Relaxed structures: Ba3Mo on amorphous Al2O3

The learned potential PET-MAD made the oxide and the electrode by melting and quenching. DFT then relaxed the atoms toward forces of 0.1 eV/Å.

A periodic stack of oxide and electrode (Al58Ba18Mo6O87), relaxed in r2SCAN:
169
Lattice="10.5 0 0 0 10.5 0 0 0 27.0764" pbc="T T T"
Al 2.864 6.129 0.055
O 6.239 3.558 0.202
Al 0.381 0.779 0.374
O 3.553 4.361 0.409
O 8.965 5.008 0.4
Al 5.781 1.89 0.498
O 6.245 6.036 0.521
O 4.012 1.555 0.581
O 9.887 7.899 0.714
O 1.723 10.065 0.695
Al 3.561 10.311 0.709
Al 1.167 8.095 0.839
Al 2.826 2.849 0.865
O 1.239 6.118 0.883
Al 7.31 4.737 1.037
Al 5.714 7.71 1.183
O 3.994 6.948 1.323
Al 10.082 5.938 1.494
O 4.962 9.596 1.538
O 10.138 1.503 1.806
O 6.194 1.566 2.156
O 7.96 9.957 2.376
O 2.18 2.74 2.504
O 1.828 8.029 2.512
O 7.491 4.246 2.718
O 0.015 4.542 2.687
O 6.593 7.824 2.729
Al 6.215 10.303 2.721
Al 0.404 2.793 2.831
O 8.995 6.684 2.797
Al 3.188 6.855 2.914
Al 9.246 0.605 3.209
Al 8.412 8.408 3.206
Al 6.647 2.801 3.441
O 2.566 5.324 3.567
O 10.002 9.453 3.578
O 4.849 3.312 3.832
Al 8.156 5.513 3.875
Al 1.013 8.668 3.922
O 7.82 1.413 4.01
Al 2.96 3.529 3.953
O 10.403 1.81 4.202
Al 0.728 5.308 4.231
O 4.169 7.55 4.174
O 5.67 9.891 4.341
Al 6.026 7.776 4.494
O 6.665 5.973 4.77
O 0.8 7.118 4.815
O 2.229 9.531 4.841
O 7.858 8.276 4.92
O 1.363 3.777 5
O 9.471 5.133 5.003
O 6.997 3.294 5.246
O 3.278 2.103 5.281
Al 4.938 2.755 5.55
Al 3.629 8.394 5.694
Al 2.543 0.545 5.758
Al 7.612 1.545 5.773
Al 0.174 2.448 5.894
Al 6.554 4.805 6.091
O 5.408 8.191 6.204
Al 5.637 10.099 6.168
O 5.843 1.412 6.283
O 9.178 1.546 6.537
O 4.963 4.192 6.634
Al 0.994 7.556 6.569
Al 7.939 8.938 6.62
O 3.832 10.114 6.596
O 1.131 1.09 6.686
Al 9.451 5.091 6.784
O 2.729 7.352 6.815
O 10.423 3.684 7.196
O 7.762 5.14 7.312
O 0.62 9.077 7.295
Al 10.035 0.016 7.362
O 0.109 6.285 7.364
Ba 2.413 4.709 7.494
Ba 5.879 7.109 8.636
Ba 5.597 2.395 8.908
Ba 2.687 9.864 9.003
Mo 7.878 9.92 9.025
Ba 9.702 2.616 9.494
Ba 9.958 7.407 9.606
Mo 5.841 10.15 11.165
Mo 8.727 10.034 11.321
Mo 7.351 8.203 11.406
Mo 7.193 1.511 11.704
Mo 4.588 1.438 11.833
Ba 2.218 4.279 12.267
Ba 6.892 4.627 12.384
Ba 1.982 0.187 12.803
Ba 4.342 7.566 13.411
Ba 9.82 7.352 13.856
Ba 6.882 10.028 14.413
Ba 9.45 2.334 14.591
Ba 4.584 2.547 15.164
Ba 7.184 6.388 17.459
Ba 1.935 9.077 17.476
Ba 1.148 4.28 17.811
Ba 7.342 1.293 19.136
O 3.52 8.337 19.296
O 0.326 2.572 19.814
O 1.579 10.32 19.823
O 6.5 7.207 19.951
Al 0.683 6.805 20.095
O 9.341 10.336 20.104
Al 0.262 0.877 20.306
Al 4.772 7.571 20.252
O 1.484 5.139 20.521
O 6.21 3.116 20.637
O 4.421 5.744 20.61
Al 2.694 9.24 20.706
O 9.442 7.254 20.831
Al 0.755 3.556 21.215
Al 5.792 4.727 21.194
Al 9.383 9.017 21.241
Al 7.674 7.064 21.261
O 1.794 7.733 21.33
Al 3.053 4.893 21.427
O 4.493 8.86 21.488
O 2.462 3.204 21.745
O 7.222 0.893 21.944
O 10.346 1.374 22.135
O 7.781 8.675 22.064
Al 6.006 2.303 22.239
O 7.045 5.649 22.177
O 2.525 10.315 22.274
O 10.275 4.236 22.453
O 4.858 3.981 22.579
O 10.342 9.356 22.667
O 4.613 1.272 22.835
Al 8.672 1.746 22.795
Al 4.207 9.827 22.941
O 3.031 5.742 22.993
Al 2.221 7.287 22.987
Al 3.194 2.325 23.111
Al 7.256 9.989 23.105
Al 1.014 0.213 23.176
O 7.46 3.034 23.178
Al 7.281 4.709 23.755
Al 10.414 5.26 23.809
O 0.629 6.911 23.793
O 3.29 8.42 23.852
O 1.725 1.65 23.995
O 5.793 9.66 24.035
O 8.38 0.52 24.119
Al 4.183 4.916 24.153
Al 10.318 8.478 24.217
O 3.267 3.421 24.579
O 8.777 5.161 24.58
O 5.897 4.804 24.841
O 1.089 9.653 24.762
O 8.882 8.312 25.092
Al 1.673 2.919 25.225
O 0.568 4.312 25.227
Al 2.624 8.973 25.37
O 3.909 5.908 25.672
Al 8.305 1.032 25.825
Al 5.808 9.727 25.844
O 8.982 2.57 25.994
Al 9.415 4.201 25.968
O 4.025 9.799 26.115
O 6.561 0.822 26.338
O 2.19 7.766 26.505
Al 5.193 4.943 26.574
Al 8.679 8.722 26.762
O 9.388 10.458 26.759
O 1.468 2.217 26.866
O 6.79 8.624 26.887

A periodic stack of oxide and electrode (Al58Ba18Mo6O87), relaxed in r2SCAN:
169
Lattice="10.5 0 0 0 10.5 0 0 0 26.961" pbc="T T T"
O 4.321 4.881 0
O 0.035 6.888 0.117
O 6.169 9.893 0.13
O 7.153 3.619 0.343
Al 6.16 8.188 0.251
Al 5.449 3.598 0.496
O 0.715 1.133 0.58
Al 0.974 2.901 0.701
O 7.911 7.79 0.667
Al 2.792 4.835 0.938
Al 6.004 0.811 1.036
O 4.793 7.766 1.232
O 0.963 8.998 1.187
Al 8.246 2.944 1.477
O 9.984 3.437 1.521
O 2.548 3.162 1.617
O 7.7 1.215 1.73
O 1.953 6.028 1.934
Al 0.685 7.337 1.876
Al 1.103 0.052 1.995
O 5.152 3.598 2.297
Al 8.034 7.287 2.357
O 5.012 0.955 2.521
O 9.579 6.437 2.522
O 2.592 0.529 2.767
Al 3.675 2.325 2.751
O 6.559 6.374 2.754
Al 9.78 4.672 2.88
Al 4.932 7.233 2.856
Al 8.387 0.086 2.955
O 8.068 4.013 2.96
O 10.186 0.109 3.064
Al 6.38 4.609 3.155
O 7.888 8.836 3.278
Al 4.069 10.28 3.452
O 3.976 5.985 3.614
O 0.759 4.576 3.821
Al 2.113 5.952 3.782
O 1.195 7.55 3.765
O 4.704 8.668 3.954
O 3.178 2.845 4.43
O 8.26 0.778 4.572
Al 10.254 0.376 4.856
O 6.067 4.697 4.861
O 0.299 2.071 5.049
O 4.053 0.477 5.051
Al 1.611 3.651 5.133
Al 7.905 8.57 5.121
Al 0.562 8.218 5.288
O 2.527 5.263 5.404
Al 4.363 5.304 5.406
O 9.538 9.178 5.414
O 1.297 9.902 5.562
O 7.7 6.959 5.661
Al 5.027 8.544 5.797
Al 4.145 2.181 5.882
O 9.012 4.548 5.898
Al 7.383 5.26 5.946
O 6.635 9.551 5.968
Al 7.298 0.927 6.074
Al 9.729 2.939 6.168
O 4.846 6.837 6.212
Al 2.829 10.452 6.243
O 5.877 1.9 6.493
O 0.529 7.006 6.53
O 4.284 3.878 6.641
O 0.713 3.838 6.771
O 8.702 1.717 6.936
O 3.797 9.161 6.939
O 3.004 1.457 7.115
Al 10.244 5.507 7.207
O 6.849 4.662 7.52
Al 5.611 3.437 7.792
Ba 2.763 6.914 8.01
Ba 9.768 9.623 8.376
Ba 4.961 0.201 8.945
Ba 6.98 6.845 8.855
Ba 2.066 3.028 9.058
Ba 8.574 3.167 9.469
Mo 10.167 6.334 10.078
Mo 0.549 8.315 11.24
Mo 7.941 0.165 11.498
Mo 10.174 0.165 11.469
Mo 8.628 8.334 11.496
Ba 5.517 3.196 11.922
Mo 8.943 6.025 11.964
Ba 5.32 8.202 12.273
Ba 2.097 5.74 12.936
Ba 9.673 2.968 13.174
Ba 2.454 0.547 13.269
Ba 9.979 8.542 14.514
Ba 6.803 0.523 14.957
Ba 6.966 5.593 14.981
Ba 3.325 8.469 17.358
Ba 0.329 4.022 18.055
Ba 4.671 3.29 18.172
Ba 7.038 7.334 18.951
Al 7.857 3.666 19.558
O 1.829 7.617 19.666
O 9.362 2.722 19.756
O 2.634 4.692 19.764
O 4.478 7.362 19.868
O 6.455 2.407 20.047
O 6.047 9.682 19.992
Al 2.998 6.392 20.142
O 1.41 2.08 20.515
Al 9.539 6.183 20.548
Al 6.764 0.671 20.605
O 3.171 9.883 20.583
O 8.862 7.888 20.75
Al 1.601 8.963 20.716
O 0.304 10.167 20.682
Al 10.122 1.54 20.826
Al 4.709 8.884 20.793
O 8.033 5.081 20.866
O 8.471 0.454 20.967
O 3.823 2.391 20.959
Al 2.391 3.513 21.04
Al 2.719 0.986 21.186
Al 9.285 9.434 21.381
Al 5.457 2.82 21.658
O 5.371 4.693 21.693
O 2.987 6.232 21.963
O 5.78 0.869 22.064
O 10.374 6.141 22.186
Al 7.168 4.777 22.38
O 1.449 8.447 22.433
O 7.179 2.967 22.464
O 4.88 8.245 22.46
O 10.184 2.145 22.605
Al 4.731 6.154 22.641
O 2.044 0.594 22.781
O 2.176 3.51 22.833
Al 1.471 6.709 22.763
O 6.531 6.236 23.22
O 9.599 9.594 23.155
Al 8.669 2.637 23.366
O 4.977 2.833 23.545
Al 0.901 9.803 23.564
Al 6.079 1.458 23.7
Al 1.321 2.008 23.678
O 8.672 4.426 23.675
Al 9.729 5.784 23.812
Al 3.537 3.67 24.03
Al 5.2 9.175 23.969
O 7.818 1.222 24.24
O 4.069 5.402 24.243
O 7.003 8.942 24.278
O 0.922 6.02 24.366
Al 7.129 7.161 24.546
Al 8.484 10.057 24.484
O 4.951 0.339 24.554
O 0.505 0.796 24.727
O 8.839 6.947 24.9
O 2.769 2.373 25.02
O 4.211 8.189 25.04
O 1.261 8.897 25.102
Al 3.829 1.105 25.763
Al 4.362 6.346 25.771
O 6.102 6.864 25.945
Al 2.783 8.624 25.964
O 9.382 9.589 25.985
Al 1.177 6.021 26.088
Al 0.695 10.339 26.216
O 2.706 6.846 26.398
Al 9.248 7.872 26.437
O 2.806 10.335 26.43
O 1.451 4.402 26.729
O 4.976 1.931 26.932

A periodic stack of oxide and electrode (Al58Ba18Mo6O87), relaxed in r2SCAN:
169
Lattice="10.5 0 0 0 10.5 0 0 0 27.7398" pbc="T T T"
O 7.716 9.797 0.114
Al 3.446 1.413 0.224
O 4.341 2.945 0.258
O 5.407 7.681 0.39
Al 9.049 5.499 0.496
Al 1.802 5.748 0.522
O 4.807 0.112 0.605
Al 4.168 8.963 0.68
Al 5.95 3.363 0.799
O 8.43 3.802 0.778
Al 9.459 9.785 0.824
Al 6.503 0.196 1.027
O 6.901 1.894 1.047
O 7.955 6.664 1.002
O 9.585 1.001 1.103
O 0.151 5.312 1.104
O 0.89 9.658 1.276
O 2.051 7.322 1.38
Al 6.354 6.606 1.536
Al 0.941 1.149 1.565
O 5.547 4.957 1.669
Al 8.623 2.321 1.832
O 2.759 1.5 2.053
O 2.318 4.744 2.111
O 9.268 8.879 2.352
O 0.074 2.749 2.484
O 3.821 9.031 2.454
Al 0.616 4.452 2.604
Al 3.987 4.883 2.596
O 6.578 9.876 2.657
Al 2.768 7.674 2.922
Al 0.39 9.264 3.011
O 6.67 7.253 3.214
Al 7.792 8.676 3.28
O 0.64 0.434 3.364
O 7.918 2.183 3.414
O 4.012 6.491 3.371
Al 3.379 2.087 3.599
Al 4.982 9.86 3.562
O 4.302 3.666 3.828
O 4.888 1.108 3.91
O 1.409 8.153 3.981
Al 0.342 1.965 4.113
O 10.356 4.896 4.061
Al 6.602 1.734 4.442
Al 5.362 7.061 4.418
O 1.923 2.732 4.542
O 8.687 8.98 4.793
O 5.046 8.701 4.873
O 7.059 0.462 5.522
O 9.852 1.471 5.471
Al 4.947 4.05 5.496
O 5.62 5.709 5.507
O 2.044 5.895 5.634
Al 8.721 0.096 5.72
O 6.32 2.969 5.698
Al 9.932 5.157 5.706
Al 1.303 7.463 5.71
Al 2.069 4.15 5.797
O 10.104 6.919 6.107
O 8.308 4.797 6.274
Al 8.819 8.102 6.401
O 3.6 3.768 6.54
O 0.456 3.873 6.558
Al 6.889 5.784 6.808
O 7.292 7.438 6.865
O 1.639 8.662 6.941
Al 10.34 2.257 7.031
Al 7.503 3.343 7.063
O 8.964 9.66 7.192
Ba 5.664 9.63 7.28
Al 2.208 10.396 7.341
O 0.894 1.081 7.733
O 8.75 2.357 7.754
O 6.385 4.477 7.877
Ba 4.322 3.494 9.037
Ba 1.958 7.393 9.277
Ba 9.571 0.164 9.455
Ba 5.296 10.298 11.516
Ba 8.42 3.134 12.098
Ba 8.56 7.268 12.69
Ba 1.221 10.283 13.397
Mo 8.15 0.048 13.545
Ba 4.694 3.296 14.129
Ba 4.59 7.417 14.467
Mo 5.926 0.184 14.723
Mo 7.755 1.991 15.051
Mo 7.563 8.973 15.48
Mo 9.358 0.196 15.787
Ba 0.486 3.186 15.764
Mo 7.165 0.465 16.918
Ba 10.394 7.551 16.872
Ba 3.594 0.338 17.104
Ba 7.824 4.566 17.433
Ba 3.24 4.878 18.229
O 8.627 6.775 18.669
Ba 6.472 8.113 18.739
Ba 0.102 0.447 19.312
Al 0.285 3.997 19.541
Al 9.407 6.981 20.196
O 0.072 8.337 20.279
Ba 6.014 1.798 20.38
O 10.174 2.622 20.546
O 4.079 3.688 20.631
O 10.341 5.51 20.623
O 2.307 1.177 20.972
Al 2.437 2.94 21.021
O 8.437 0.506 21.259
O 8.129 7.823 21.271
O 6.158 5.852 21.441
Al 1.516 5.428 21.484
Al 9.016 2.14 21.716
O 7.776 3.357 21.709
Al 4.607 4.958 21.721
Al 0.849 8.453 21.827
O 3.296 6.122 21.937
O 2.49 9.001 22.009
Al 8.504 9.445 22.044
Al 3.326 0.353 22.212
O 1.756 3.898 22.457
Al 7.044 4.673 22.506
Al 6.767 7.338 22.46
O 0.958 6.817 22.572
O 10.15 9.356 22.813
Al 3.376 7.692 22.905
O 5.133 7.885 22.947
O 5.486 3.964 23.01
O 3.461 2.09 23.136
O 7.215 9.1 23.205
O 9.327 1.931 23.458
O 7.548 6.048 23.557
Al 5.545 9.492 23.784
O 3.88 10.128 23.796
Al 4.995 2.476 23.957
Al 2.5 3.495 24.078
O 9.873 4.894 24.243
Al 0.637 6.161 24.188
O 6.384 1.379 24.287
Al 10.034 3.166 24.549
Al 8.099 1.243 24.629
O 2.079 5.243 24.649
Al 10.317 9.282 24.591
O 2.854 7.794 24.652
O 9.982 7.47 24.755
O 1.157 2.586 24.966
Al 8.601 6.284 24.998
O 4.018 3.413 25.141
O 8.8 10.153 25.182
O 1.231 10.089 25.254
Al 3.333 9.546 25.442
O 5.224 9.015 25.555
O 8.726 2.57 25.72
Al 2.881 6.356 25.813
Al 1.666 1.176 25.949
O 4.743 6.1 25.859
O 7.473 7.512 25.89
O 3.372 0.792 26.188
Al 5.717 7.485 26.272
Al 8.324 8.944 26.435
O 8.769 5.274 26.484
Al 4.483 4.311 26.569
Al 7.985 3.726 26.764
O 1.354 6.813 26.788
O 6.28 3.988 26.878
O 3.046 5.106 27.236
O 9.958 8.76 27.187
O 2.934 8.904 27.178
O 1.547 1.559 27.667
Al 1.276 8.367 27.694
